Relaxed structures: BaAl2Po4

In BaAl2Po4, a fraction x of the Al atoms was replaced by In. Every composition used one cell of 7 atoms with 2 of these sites, and the atoms and the lattice relaxed.

BaAl2Po4 (I422), relaxed in PBEsol (VASP):
{"group": "I422", "cell": {"a": 8.637, "c": 6.817}, "sites": [["Al", "4c", 0, 0.5, 0], ["Ba", "2a", 0, 0, 0], ["Po", "8j", 0.1755, 0.3245, 0.75]]}

BaAl2Po4 (I422), relaxed in BEEF-vdW (VASP):
{"group": "I422", "cell": {"a": 8.972, "c": 6.973}, "sites": [["Al", "4c", 0, 0.5, 0], ["Ba", "2a", 0, 0, 0], ["Po", "8j", 0.1698, 0.3302, 0.75]]}

BaAl2Po4 (I422), relaxed in LDA (SIESTA):
{"group": "I422", "cell": {"a": 8.55, "c": 6.813}, "sites": [["Al", "4c", 0, 0.5, 0], ["Ba", "2a", 0, 0, 0], ["Po", "8j", 0.1772, 0.3228, 0.75]]}

BaAlInPo4 (I222), relaxed in PBEsol (VASP):
{"group": "I222", "cell": {"a": 6.995, "b": 8.52, "c": 8.745}, "sites": [["Al", "2c", 0, 0, 0.5], ["Ba", "2a", 0, 0, 0], ["In", "2d", 0, 0.5, 0], ["Po", "8k", 0.2314, 0.1863, 0.6773]]}

BaAlInPo4 (I222), relaxed in BEEF-vdW (VASP):
{"group": "I222", "cell": {"a": 7.209, "b": 8.856, "c": 9.084}, "sites": [["Al", "2c", 0, 0, 0.5], ["Ba", "2a", 0, 0, 0], ["In", "2d", 0, 0.5, 0], ["Po", "8k", 0.2296, 0.1806, 0.6718]]}

BaAlInPo4 (I222), relaxed in LDA (SIESTA):
{"group": "I222", "cell": {"a": 6.974, "b": 8.448, "c": 8.678}, "sites": [["Al", "2c", 0, 0, 0.5], ["Ba", "2a", 0, 0, 0], ["In", "2d", 0, 0.5, 0], ["Po", "8k", 0.2315, 0.188, 0.6785]]}

BaIn2Po4 (I422), relaxed in PBEsol (VASP):
{"group": "I422", "cell": {"a": 8.655, "c": 7.145}, "sites": [["Ba", "2a", 0, 0, 0], ["In", "4c", 0, 0.5, 0], ["Po", "8j", 0.1883, 0.3117, 0.75]]}

BaIn2Po4 (I422), relaxed in LDA (SIESTA):
{"group": "I422", "cell": {"a": 8.602, "c": 7.116}, "sites": [["Ba", "2a", 0, 0, 0], ["In", "4c", 0, 0.5, 0], ["Po", "8j", 0.1893, 0.3107, 0.75]]}
